Relaxed structures from a DFT study of NEt3 adsorbed on β-Si3N4(0001) with 6.0 F and 6.0 NH per nm²

They can include metastable forms and reference structures, such as a clean host or a free molecule. Learned potentials proposed many of the starting structures, and made any amorphous part.

A slab (C6F9H42N61Si45), relaxed in r2SCAN+rVV10 with the first 60 atoms held:
163
Lattice="13.1581 0 0 -6.5791 11.3953 0 0 0 29" pbc="T T F"
H 10.907 0.976 5
H 6.859 1.361 5
H 1.971 1.461 5
H 4.328 4.775 5
H 0.28 5.159 5
H 8.55 5.26 5
H -2.251 8.573 5
H 6.859 8.957 5
H 1.971 9.058 5
H 4.546 1.866 5.36
H -0.657 2.727 5.36
H 9.268 3.005 5.359
H -2.033 5.664 5.36
H 5.922 6.525 5.36
H 2.689 6.803 5.359
H 4.546 9.463 5.36
H -0.657 10.323 5.36
H -3.89 10.602 5.359
N 8.772 0 6.197
Si 10.487 0.212 6.197
Si 7.731 1.379 6.197
Si 1.52 2.207 6.197
N -0.203 2.392 6.197
N 4.609 2.426 6.197
N 8.752 2.779 6.197
N 2.193 3.798 6.197
Si 3.908 4.011 6.197
Si 1.152 5.177 6.197
Si 8.099 6.006 6.197
N -1.97 6.225 6.197
N 6.376 6.191 6.197
N 2.173 6.577 6.197
N -4.386 7.597 6.197
Si -2.672 7.809 6.197
Si 7.731 8.975 6.197
Si 1.52 9.804 6.197
N -0.203 9.989 6.197
N 4.609 10.023 6.197
N -4.406 10.375 6.197
N 4.386 0 7.649
N 10.985 1.02 7.649
N 1.97 1.372 7.649
N 6.782 1.406 7.649
Si 5.059 1.591 7.649
Si -1.152 2.42 7.649
Si 9.251 3.586 7.649
N -2.193 3.799 7.649
N 4.406 4.818 7.649
N 0.203 5.205 7.649
N 8.549 5.171 7.649
Si -1.52 5.389 7.649
Si 5.427 6.218 7.649
Si 2.672 7.384 7.649
N 4.386 7.597 7.649
N -2.173 8.617 7.649
N 1.97 8.969 7.649
N 6.782 9.003 7.649
Si 5.059 9.188 7.649
Si -1.152 10.017 7.649
Si -3.908 11.183 7.649
N 8.771 0.001 9.104
Si 10.488 0.202 9.091
Si 7.737 1.386 9.093
Si 1.511 2.211 9.091
N -0.217 2.387 9.104
N 4.621 2.416 9.104
N 8.755 2.794 9.104
N 2.193 3.799 9.103
Si 3.91 4.001 9.093
Si 1.16 5.184 9.092
Si 8.089 6.01 9.092
N -1.959 6.214 9.103
N 6.361 6.185 9.104
N 2.176 6.593 9.105
N -4.386 7.597 9.103
Si -2.671 7.799 9.09
Si 7.739 8.983 9.093
Si 1.508 9.809 9.092
N -0.219 9.986 9.105
N 4.621 10.013 9.105
N -4.404 10.393 9.11
N 10.949 1.03 10.533
N 1.998 1.401 10.534
N 6.79 1.373 10.536
N 4.371 4.83 10.535
N 0.213 5.171 10.535
N 8.576 5.197 10.535
N -2.209 8.627 10.532
N 1.994 8.998 10.536
N 6.791 8.959 10.534
Si 5.072 1.589 10.572
Si -1.16 2.404 10.57
Si 9.245 3.601 10.569
Si -1.504 5.385 10.567
Si 5.419 6.207 10.57
Si 2.665 7.403 10.571
Si 5.078 9.188 10.572
Si -1.165 10.006 10.571
Si -3.921 11.196 10.587
N 4.382 0 10.68
N -2.192 3.796 10.672
N 4.386 7.599 10.678
N -0.136 2.347 11.946
N 4.612 2.504 11.947
N 8.685 2.746 11.943
N 6.441 6.146 11.944
N -1.971 6.293 11.939
N 2.103 6.551 11.947
N -0.142 9.956 11.945
N 4.617 10.107 11.947
Si 10.459 0.236 11.977
Si 7.724 1.353 11.98
Si 1.553 2.228 11.972
Si 3.887 4.033 11.98
Si 1.146 5.156 11.979
Si 8.129 6.016 11.98
Si -2.691 7.825 11.973
Si 7.722 8.943 11.983
Si 1.543 9.817 11.98
N -4.495 10.347 11.961
N 8.769 0.002 12.131
N 2.194 3.809 12.129
N -4.382 7.597 12.135
H 4.617 1.972 12.809
H -0.602 2.586 12.813
H 9.132 3.024 12.808
H -1.944 5.773 12.807
H 5.979 6.403 12.807
H 2.545 6.833 12.812
H 4.634 9.58 12.812
H -0.609 10.211 12.808
H -4.137 10.625 12.874
F 10.902 1.1 13.243
F 2.085 1.421 13.239
F -2.195 8.657 13.234
F 6.736 8.872 13.236
F 6.772 1.334 13.258
F 4.343 4.875 13.256
F 0.188 5.128 13.255
F 8.627 5.199 13.257
F 2.045 9.002 13.256
H 4.217 0.002 13.992
H 6.613 11.317 14.086
C 4.387 -0.001 15.072
C 0.041 0.119 15.158
H 4.944 0.901 15.333
H 0.448 1.118 15.315
H -4.478 8.192 15.29
H -1.557 10.539 15.307
H -2.862 8.843 15.409
N -4.387 10.258 15.406
H 12.166 0.129 15.512
H 2.527 0.893 15.608
C -3.87 8.942 15.807
H 6.89 9.487 15.774
C -3.518 11.361 15.816
C -5.756 10.444 15.898
H -3.331 11.349 16.904
H -5.763 10.668 16.979
C -3.851 8.634 17.305
H -3.42 7.644 17.464
H -4.853 8.63 17.737
H -3.244 9.347 17.865
